Relaxed structures from a DFT study of Al on Ga's site at the threading edge (a-type) dislocation in GaN (P63mc)

They can include metastable forms and reference structures, such as a clean host or a free molecule. Learned potentials proposed many of the starting structures, and made any amorphous part.

Carriers that the clean core traps (340 Ga and 340 N atoms, charge +2, net moment 2 μB), relaxed in r2SCAN:
680
Lattice="27.1054 0 -0.0001 1.511 27.6512 -0.0001 0 0 10.3674" pbc="T T T"
Ga 2.555 1.929 0
Ga 9.427 1.941 0
Ga 4.123 4.723 0.004
Ga 7.865 4.742 0.004
Ga 1.945 7.35 0.001
Ga 10.043 7.401 0.001
Ga 24.166 9.845 -0.001
Ga 27.193 10.044 0
Ga 11.898 10.133 -0.001
Ga 19.518 12.534 0
Ga 22.58 12.555 0
Ga 4.45 13.277 -0.001
Ga 7.517 13.298 -0.001
Ga 26.979 15.769 -0.001
Ga 12.082 15.868 0
Ga 2.893 15.98 0
Ga 9.049 16.022 0
Ga 5.969 16.064 0
Ga 16.733 18.418 0.003
Ga 25.326 18.48 0.003
Ga 13.703 18.609 0.001
Ga 1.268 18.688 0.002
Ga 4.376 18.801 0
Ga 7.507 18.821 0
Ga 10.626 18.751 0
Ga 21.031 23.707 0.005
Ga 17.525 23.9 0.003
Ga 24.545 23.919 0.004
Ga 27.948 24.104 -0.001
Ga 19.344 26.497 -0.001
Ga 22.719 26.499 -0.001
Ga 15.94 26.663 0.001
Ga 26.139 26.667 0.001
Ga 2.442 26.841 0
Ga 12.554 26.838 -0.001
N 17.975 9.811 1.943
N 21.078 9.773 1.943
N 24.174 9.853 1.943
N 14.903 9.955 1.945
N 11.874 10.146 1.945
N 27.214 10.052 1.944
N 3.036 10.38 1.929
N 8.942 10.423 1.929
N 5.988 10.659 1.905
N 19.525 12.551 1.935
N 22.575 12.572 1.935
N 16.504 12.705 1.94
N 25.581 12.775 1.938
N 13.509 12.918 1.943
N 1.434 13.071 1.937
N 10.534 13.14 1.938
N 4.436 13.301 1.93
N 7.527 13.322 1.93
N 21.037 15.27 1.919
N 18.054 15.427 1.932
N 24.015 15.47 1.931
N 15.089 15.688 1.943
N 26.967 15.787 1.941
N 12.092 15.884 1.941
N 2.881 15.996 1.938
N 9.06 16.038 1.939
N 5.968 16.075 1.939
N 19.595 18.088 1.912
N 22.463 18.107 1.912
N 16.709 18.442 1.943
N 25.347 18.5 1.942
N 13.694 18.625 1.944
N 1.275 18.7 1.942
N 4.378 18.805 1.943
N 7.511 18.825 1.944
N 10.628 18.761 1.944
N 18.659 21.143 1.942
N 23.397 21.164 1.941
N 15.511 21.303 1.947
N 26.56 21.345 1.947
N 19.52 1.531 1.962
N 16.192 1.587 1.964
N 22.857 1.573 1.963
N 12.818 1.744 1.964
N 26.25 1.723 1.963
N 2.561 1.908 1.968
N 9.421 1.925 1.968
N 5.995 2.085 1.976
N 17.88 4.277 1.957
N 21.165 4.263 1.957
N 24.474 4.333 1.959
N 14.584 4.371 1.959
N 0.733 4.492 1.963
N 11.24 4.534 1.964
N 4.17 4.708 1.976
N 7.816 4.728 1.977
N 19.523 7.006 1.951
N 22.736 7.027 1.951
N 16.319 7.072 1.952
N 25.961 7.141 1.954
N 13.114 7.213 1.955
N 2.103 7.357 1.96
N 9.882 7.411 1.961
N 5.213 7.799 1.966
N 6.778 7.811 1.967
N 12.325 21.449 1.95
N 2.669 21.485 1.95
N 9.117 21.538 1.951
N 5.896 21.552 1.951
N 21.03 23.637 1.985
N 17.523 23.876 1.97
N 24.547 23.891 1.97
N 14.142 24.061 1.96
N 27.95 24.08 1.96
N 4.196 24.222 1.959
N 10.811 24.21 1.959
N 7.507 24.268 1.959
N 19.351 26.46 1.97
N 22.713 26.46 1.97
N 15.943 26.634 1.965
N 26.137 26.633 1.965
N 2.441 26.812 1.963
N 12.556 26.814 1.963
N 5.83 26.966 1.965
N 9.18 26.966 1.966
Ga 17.85 0.677 2.59
Ga 21.192 0.675 2.59
Ga 14.473 0.826 2.591
Ga 24.583 0.822 2.591
Ga 0.886 0.997 2.593
Ga 11.086 1.002 2.593
Ga 4.307 1.165 2.591
Ga 7.681 1.167 2.591
Ga 16.217 3.438 2.59
Ga 19.519 3.381 2.59
Ga 22.829 3.421 2.59
Ga 12.883 3.585 2.591
Ga 26.183 3.56 2.591
Ga 2.481 3.745 2.596
Ga 9.501 3.764 2.595
Ga 5.995 3.957 2.597
Ga 17.907 6.12 2.59
Ga 21.134 6.104 2.59
Ga 14.684 6.214 2.589
Ga 24.374 6.172 2.589
Ga 0.529 6.325 2.586
Ga 11.449 6.373 2.586
Ga 3.824 6.526 2.587
Ga 8.169 6.548 2.588
Ga 19.518 8.843 2.591
Ga 16.399 8.913 2.592
Ga 22.65 8.862 2.592
Ga 25.759 8.976 2.594
Ga 13.323 9.056 2.593
Ga 1.7 9.185 2.595
Ga 10.293 9.247 2.595
Ga 4.611 9.56 2.577
Ga 7.379 9.578 2.577
Ga 17.976 11.64 2.592
Ga 21.057 11.597 2.592
Ga 24.134 11.681 2.593
Ga 14.944 11.798 2.591
Ga 27.152 11.896 2.591
Ga 11.947 12.001 2.591
Ga 3.006 12.207 2.59
Ga 8.975 12.252 2.589
Ga 5.988 12.423 2.589
Ga 19.507 14.357 2.593
Ga 22.578 14.378 2.592
Ga 16.497 14.534 2.59
Ga 25.583 14.603 2.59
Ga 13.525 14.768 2.59
Ga 1.436 14.904 2.59
Ga 10.531 14.976 2.59
Ga 4.445 15.11 2.592
Ga 7.508 15.132 2.591
Ga 21.036 17.037 2.59
Ga 18.049 17.231 2.591
Ga 24.021 17.273 2.591
Ga 15.132 17.533 2.591
Ga 26.934 17.622 2.592
Ga 12.118 17.723 2.589
Ga 2.858 17.82 2.591
Ga 5.951 17.899 2.59
Ga 9.054 17.863 2.59
Ga 19.829 19.841 2.58
Ga 22.229 19.86 2.579
Ga 16.982 20.265 2.588
Ga 25.081 20.317 2.588
Ga 13.864 20.456 2.585
Ga 28.216 20.523 2.586
Ga 4.304 20.633 2.587
Ga 10.696 20.592 2.586
Ga 7.505 20.655 2.587
Ga 19.17 22.934 2.601
Ga 22.895 22.952 2.601
Ga 15.764 23.127 2.588
Ga 26.315 23.164 2.588
Ga 2.56 23.314 2.587
Ga 12.435 23.281 2.587
Ga 5.864 23.385 2.588
Ga 9.145 23.373 2.587
Ga 21.031 25.555 2.591
Ga 17.6 25.721 2.59
Ga 24.47 25.733 2.59
Ga 14.206 25.897 2.59
Ga 27.884 25.913 2.591
Ga 4.166 26.061 2.59
Ga 7.506 26.109 2.589
Ga 10.838 26.051 2.589
N 17.909 6.127 4.543
N 21.13 6.113 4.543
N 14.701 6.216 4.542
N 24.357 6.18 4.542
N 0.466 6.32 4.539
N 11.515 6.362 4.539
N 3.629 6.5 4.533
N 8.367 6.522 4.534
N 19.516 8.84 4.536
N 16.398 8.904 4.536
N 22.648 8.86 4.535
N 13.332 9.04 4.535
N 25.751 8.965 4.534
N 1.679 9.165 4.534
N 10.317 9.223 4.535
N 4.563 9.558 4.503
N 7.431 9.578 4.504
N 17.966 11.628 4.531
N 21.058 11.59 4.531
N 24.145 11.669 4.53
N 14.935 11.781 4.533
N 27.164 11.878 4.532
N 11.937 11.977 4.535
N 3.011 12.194 4.523
N 8.973 12.239 4.523
N 5.989 12.395 4.511
N 19.5 14.344 4.523
N 22.59 14.365 4.523
N 16.493 14.525 4.529
N 25.592 14.594 4.528
N 13.517 14.747 4.534
N 1.445 14.89 4.53
N 10.522 14.96 4.531
N 4.451 15.093 4.526
N 7.501 15.114 4.527
N 21.038 17.009 4.503
N 18.085 17.242 4.517
N 23.99 17.286 4.517
N 15.152 17.519 4.536
N 26.917 17.612 4.534
N 12.123 17.71 4.536
N 2.852 17.811 4.534
N 5.948 17.892 4.534
N 9.051 17.854 4.535
N 20.241 19.856 4.527
N 21.819 19.868 4.527
N 17.144 20.251 4.543
N 24.924 20.305 4.542
N 13.912 20.452 4.545
N 28.17 20.523 4.544
N 4.29 20.638 4.543
N 10.707 20.592 4.543
N 7.503 20.659 4.542
N 5.861 23.402 4.549
N 9.146 23.388 4.549
N 17.845 0.699 4.557
N 21.195 0.699 4.557
N 14.47 0.852 4.555
N 24.585 0.853 4.554
N 0.889 1.032 4.557
N 11.083 1.031 4.557
N 4.313 1.205 4.562
N 7.675 1.205 4.562
N 19.519 3.397 4.55
N 22.83 3.442 4.551
N 16.215 3.455 4.551
N 12.884 3.604 4.552
N 26.181 3.585 4.552
N 2.479 3.773 4.561
N 9.503 3.789 4.562
N 5.995 4.028 4.577
N 19.211 22.939 4.57
N 22.856 22.959 4.569
N 15.787 23.13 4.557
N 26.293 23.172 4.556
N 2.552 23.332 4.551
N 12.442 23.294 4.551
N 21.031 25.579 4.567
N 17.605 25.741 4.558
N 24.466 25.757 4.558
N 14.208 25.92 4.555
N 27.881 25.941 4.555
N 4.169 26.091 4.555
N 7.505 26.134 4.554
N 10.834 26.078 4.555
Ga 16.188 1.614 5.182
Ga 19.52 1.556 5.181
Ga 22.859 1.604 5.182
Ga 12.819 1.768 5.182
Ga 26.247 1.752 5.183
Ga 2.556 1.932 5.182
Ga 9.425 1.944 5.182
Ga 5.995 2.11 5.183
Ga 17.881 4.292 5.179
Ga 21.162 4.28 5.179
Ga 14.591 4.384 5.179
Ga 24.465 4.351 5.179
Ga 0.711 4.501 5.18
Ga 11.262 4.538 5.18
Ga 4.131 4.713 5.193
Ga 7.856 4.731 5.193
Ga 19.521 7.01 5.179
Ga 22.722 7.032 5.179
Ga 16.33 7.074 5.178
Ga 25.915 7.142 5.178
Ga 13.162 7.209 5.177
Ga 1.945 7.348 5.18
Ga 10.044 7.4 5.18
Ga 4.797 7.805 5.171
Ga 7.198 7.825 5.172
Ga 17.972 9.802 5.182
Ga 21.075 9.766 5.182
Ga 24.168 9.845 5.183
Ga 14.908 9.942 5.181
Ga 27.197 10.043 5.184
Ga 11.894 10.132 5.183
Ga 3.005 10.391 5.183
Ga 8.978 10.435 5.183
Ga 5.99 10.627 5.182
Ga 19.518 12.534 5.185
Ga 22.581 12.555 5.185
Ga 16.494 12.689 5.182
Ga 25.591 12.76 5.183
Ga 13.501 12.897 5.181
Ga 1.443 13.062 5.182
Ga 10.529 13.131 5.182
Ga 4.448 13.287 5.184
Ga 7.519 13.308 5.184
Ga 21.038 15.241 5.19
Ga 18.05 15.412 5.186
Ga 24.022 15.456 5.186
Ga 15.079 15.664 5.183
Ga 26.98 15.768 5.184
Ga 12.082 15.867 5.183
Ga 2.892 15.983 5.185
Ga 9.05 16.025 5.184
Ga 5.969 16.068 5.184
Ga 19.642 18.072 5.199
Ga 22.421 18.09 5.2
Ga 16.732 18.416 5.192
Ga 25.328 18.478 5.192
Ga 13.703 18.608 5.186
Ga 1.268 18.688 5.186
Ga 4.375 18.802 5.184
Ga 7.508 18.822 5.183
Ga 10.627 18.752 5.184
Ga 18.83 21.131 5.198
Ga 23.229 21.155 5.197
Ga 15.573 21.292 5.184
Ga 26.501 21.339 5.185
Ga 2.652 21.492 5.182
Ga 9.119 21.544 5.181
Ga 12.342 21.45 5.181
Ga 5.891 21.561 5.181
Ga 21.031 23.709 5.198
Ga 17.522 23.905 5.192
Ga 24.548 23.925 5.192
Ga 14.142 24.08 5.184
Ga 27.949 24.105 5.184
Ga 4.197 24.244 5.182
Ga 10.809 24.227 5.182
Ga 7.507 24.284 5.181
Ga 19.344 26.498 5.184
Ga 22.719 26.5 5.184
Ga 15.939 26.664 5.185
Ga 26.14 26.668 5.185
Ga 2.443 26.843 5.183
Ga 12.553 26.839 5.183
Ga 5.834 26.99 5.182
Ga 9.176 26.988 5.182
N 19.52 1.532 7.146
N 16.191 1.588 7.147
N 22.857 1.574 7.147
N 12.817 1.746 7.147
N 26.25 1.725 7.147
N 2.56 1.908 7.149
N 9.421 1.924 7.15
N 17.88 4.278 7.141
N 21.165 4.263 7.141
N 24.474 4.334 7.143
N 14.584 4.371 7.143
N 0.733 4.493 7.148
N 11.239 4.535 7.149
N 19.523 7.007 7.134
N 22.736 7.028 7.135
N 16.319 7.073 7.135
N 25.961 7.142 7.136
N 13.114 7.213 7.137
N 2.102 7.36 7.134
N 9.882 7.414 7.135
N 5.207 7.797 7.118
N 6.785 7.809 7.119
N 17.976 9.813 7.127
N 21.078 9.775 7.126
N 24.174 9.855 7.126
N 14.903 9.955 7.128
N 11.874 10.146 7.128
N 27.215 10.052 7.126
N 3.037 10.379 7.109
N 8.941 10.422 7.109
N 5.988 10.656 7.095
N 19.526 12.556 7.119
N 22.574 12.577 7.119
N 16.503 12.704 7.123
N 25.582 12.774 7.122
N 13.509 12.918 7.126
N 1.435 13.07 7.12
N 10.533 13.14 7.12
N 4.437 13.299 7.114
N 7.526 13.32 7.115
N 21.037 15.287 7.107
N 18.049 15.428 7.117
N 24.021 15.47 7.117
N 15.086 15.687 7.127
N 26.971 15.785 7.124
N 12.09 15.884 7.125
N 2.883 15.995 7.122
N 9.059 16.037 7.123
N 5.969 16.074 7.122
N 19.575 18.108 7.102
N 22.485 18.125 7.102
N 16.698 18.442 7.128
N 25.359 18.499 7.126
N 13.689 18.624 7.127
N 1.28 18.699 7.126
N 4.38 18.805 7.127
N 7.51 18.825 7.127
N 10.626 18.761 7.127
N 18.598 21.152 7.12
N 23.456 21.173 7.12
N 15.499 21.3 7.134
N 26.572 21.343 7.134
N 12.32 21.449 7.134
N 2.674 21.485 7.134
N 9.116 21.539 7.134
N 5.897 21.552 7.134
N 14.14 24.062 7.144
N 27.952 24.081 7.144
N 4.196 24.223 7.142
N 10.81 24.211 7.143
N 7.507 24.268 7.142
N 15.942 26.637 7.149
N 26.138 26.635 7.148
N 2.441 26.812 7.146
N 12.555 26.814 7.147
N 5.831 26.966 7.149
N 9.18 26.967 7.149
N 5.995 2.086 7.159
N 4.17 4.705 7.161
N 7.815 4.726 7.162
N 21.03 23.64 7.171
N 17.517 23.885 7.155
N 24.553 23.9 7.154
N 19.35 26.462 7.154
N 22.713 26.462 7.154
Ga 19.911 19.929 7.691
Ga 22.145 19.946 7.69
Ga 17.85 0.677 7.774
Ga 21.191 0.676 7.774
Ga 14.472 0.827 7.775
Ga 24.583 0.824 7.775
Ga 0.886 0.997 7.777
Ga 11.086 1.001 7.777
Ga 4.307 1.165 7.776
Ga 7.682 1.167 7.776
Ga 16.217 3.438 7.774
Ga 19.519 3.381 7.773
Ga 22.829 3.422 7.774
Ga 12.883 3.585 7.776
Ga 26.182 3.561 7.776
Ga 2.477 3.74 7.784
Ga 9.504 3.76 7.784
Ga 5.995 3.956 7.79
Ga 17.907 6.121 7.773
Ga 21.134 6.105 7.773
Ga 14.685 6.215 7.773
Ga 24.374 6.173 7.774
Ga 0.525 6.326 7.776
Ga 11.453 6.373 7.776
Ga 3.797 6.51 7.789
Ga 8.196 6.534 7.79
Ga 19.518 8.844 7.775
Ga 16.4 8.914 7.776
Ga 22.65 8.864 7.776
Ga 25.758 8.977 7.778
Ga 13.323 9.057 7.778
Ga 1.698 9.187 7.784
Ga 10.295 9.249 7.784
Ga 4.606 9.574 7.791
Ga 7.384 9.592 7.791
Ga 17.977 11.643 7.776
Ga 21.057 11.6 7.775
Ga 24.133 11.684 7.776
Ga 14.944 11.797 7.775
Ga 27.152 11.896 7.776
Ga 11.947 12.001 7.775
Ga 3.005 12.208 7.778
Ga 8.976 12.253 7.778
Ga 5.988 12.424 7.782
Ga 19.509 14.367 7.775
Ga 22.577 14.388 7.775
Ga 16.497 14.535 7.774
Ga 25.584 14.603 7.774
Ga 13.524 14.767 7.773
Ga 1.437 14.903 7.775
Ga 10.531 14.976 7.774
Ga 4.446 15.109 7.777
Ga 7.508 15.131 7.777
Ga 21.036 17.077 7.763
Ga 18.052 17.241 7.773
Ga 24.019 17.283 7.774
Ga 15.129 17.532 7.775
Ga 26.938 17.621 7.776
Ga 12.116 17.722 7.773
Ga 2.86 17.819 7.775
Ga 5.952 17.898 7.774
Ga 9.053 17.863 7.774
Ga 16.983 20.264 7.776
Ga 25.081 20.315 7.776
Ga 13.86 20.455 7.769
Ga 28.221 20.522 7.77
Ga 4.306 20.633 7.771
Ga 10.693 20.591 7.77
Ga 7.505 20.654 7.771
Ga 19.161 22.923 7.78
Ga 22.903 22.941 7.779
Ga 15.762 23.124 7.769
Ga 26.316 23.161 7.77
Ga 2.561 23.314 7.771
Ga 12.434 23.281 7.77
Ga 5.864 23.385 7.771
Ga 9.145 23.373 7.771
Ga 21.031 25.553 7.774
Ga 17.599 25.724 7.775
Ga 24.471 25.736 7.776
Ga 14.206 25.897 7.774
Ga 27.884 25.913 7.774
Ga 4.167 26.061 7.773
Ga 7.506 26.109 7.773
Ga 10.838 26.051 7.773
N 17.846 0.698 9.741
N 21.195 0.699 9.741
N 14.471 0.851 9.739
N 24.584 0.852 9.739
N 0.887 1.029 9.741
N 11.084 1.028 9.741
N 4.313 1.203 9.746
N 7.675 1.203 9.746
N 19.519 3.396 9.734
N 22.829 3.442 9.734
N 16.216 3.454 9.735
N 12.886 3.603 9.736
N 26.179 3.583 9.736
N 2.473 3.765 9.746
N 9.509 3.78 9.747
N 17.91 6.126 9.726
N 21.129 6.112 9.726
N 14.706 6.216 9.726
N 24.352 6.18 9.726
N 0.454 6.322 9.726
N 11.527 6.364 9.726
N 3.57 6.491 9.712
N 8.429 6.513 9.712
N 19.515 8.84 9.719
N 16.4 8.904 9.719
N 22.646 8.859 9.719
N 13.337 9.041 9.719
N 25.746 8.966 9.718
N 1.667 9.165 9.718
N 10.329 9.223 9.72
N 4.542 9.539 9.694
N 7.451 9.557 9.694
N 17.967 11.628 9.714
N 21.057 11.59 9.714
N 24.143 11.669 9.714
N 14.936 11.781 9.717
N 27.161 11.879 9.716
N 11.94 11.978 9.719
N 3.006 12.194 9.709
N 8.977 12.237 9.709
N 5.989 12.378 9.699
N 19.499 14.343 9.706
N 22.59 14.364 9.706
N 16.493 14.525 9.713
N 25.592 14.595 9.713
N 13.518 14.748 9.718
N 1.444 14.891 9.714
N 10.523 14.961 9.715
N 4.452 15.088 9.711
N 7.5 15.109 9.711
N 21.038 17.006 9.681
N 18.085 17.242 9.704
N 23.99 17.285 9.704
N 15.152 17.519 9.721
N 26.917 17.613 9.719
N 12.123 17.71 9.721
N 2.853 17.81 9.719
N 5.948 17.89 9.718
N 9.05 17.852 9.719
N 20.247 19.854 9.742
N 21.813 19.866 9.742
N 17.144 20.254 9.736
N 24.923 20.307 9.735
N 13.912 20.452 9.73
N 28.171 20.523 9.729
N 4.29 20.637 9.727
N 10.707 20.592 9.727
N 7.503 20.658 9.726
N 15.787 23.131 9.739
N 26.293 23.172 9.739
N 2.552 23.331 9.734
N 12.442 23.294 9.735
N 5.861 23.402 9.733
N 9.146 23.387 9.733
N 17.605 25.74 9.744
N 24.465 25.756 9.743
N 14.209 25.919 9.739
N 27.881 25.94 9.739
N 4.169 26.091 9.739
N 7.505 26.133 9.738
N 10.834 26.077 9.739
N 5.995 4.025 9.763
N 19.21 22.937 9.752
N 22.856 22.957 9.751
N 21.031 25.579 9.751
Ga 4.881 7.718 10.282
Ga 7.115 7.736 10.283
Ga 16.188 1.614 10.365
Ga 19.52 1.556 10.365
Ga 22.859 1.603 10.365
Ga 12.82 1.767 10.366
Ga 26.247 1.751 10.366
Ga 5.995 2.111 10.366
Ga 17.881 4.292 10.363
Ga 21.161 4.279 10.363
Ga 14.592 4.384 10.362
Ga 24.465 4.351 10.362
Ga 0.71 4.503 10.362
Ga 11.263 4.541 10.361
Ga 19.521 7.01 10.363
Ga 22.72 7.032 10.363
Ga 16.333 7.073 10.362
Ga 25.911 7.142 10.362
Ga 13.166 7.21 10.361
Ga 17.972 9.802 10.366
Ga 21.074 9.766 10.366
Ga 14.91 9.943 10.365
Ga 3.008 10.381 10.365
Ga 8.974 10.424 10.365
Ga 5.99 10.588 10.355
Ga 16.495 12.69 10.365
Ga 25.589 12.761 10.366
Ga 13.502 12.899 10.365
Ga 1.442 13.062 10.366
Ga 10.53 13.13 10.366
Ga 21.038 15.242 10.364
Ga 18.052 15.414 10.365
Ga 24.02 15.458 10.365
Ga 15.08 15.665 10.366
Ga 19.647 18.087 10.353
Ga 22.416 18.105 10.353
Ga 18.857 21.116 10.364
Ga 23.202 21.139 10.363
Ga 15.577 21.292 10.361
Ga 26.497 21.339 10.362
Ga 2.652 21.492 10.365
Ga 9.119 21.544 10.365
Ga 12.342 21.45 10.365
Ga 5.891 21.56 10.365
Ga 14.144 24.079 10.366
Ga 4.196 24.243 10.365
Ga 10.809 24.227 10.365
Ga 7.507 24.283 10.365
Ga 5.834 26.989 10.366
Ga 9.176 26.988 10.366
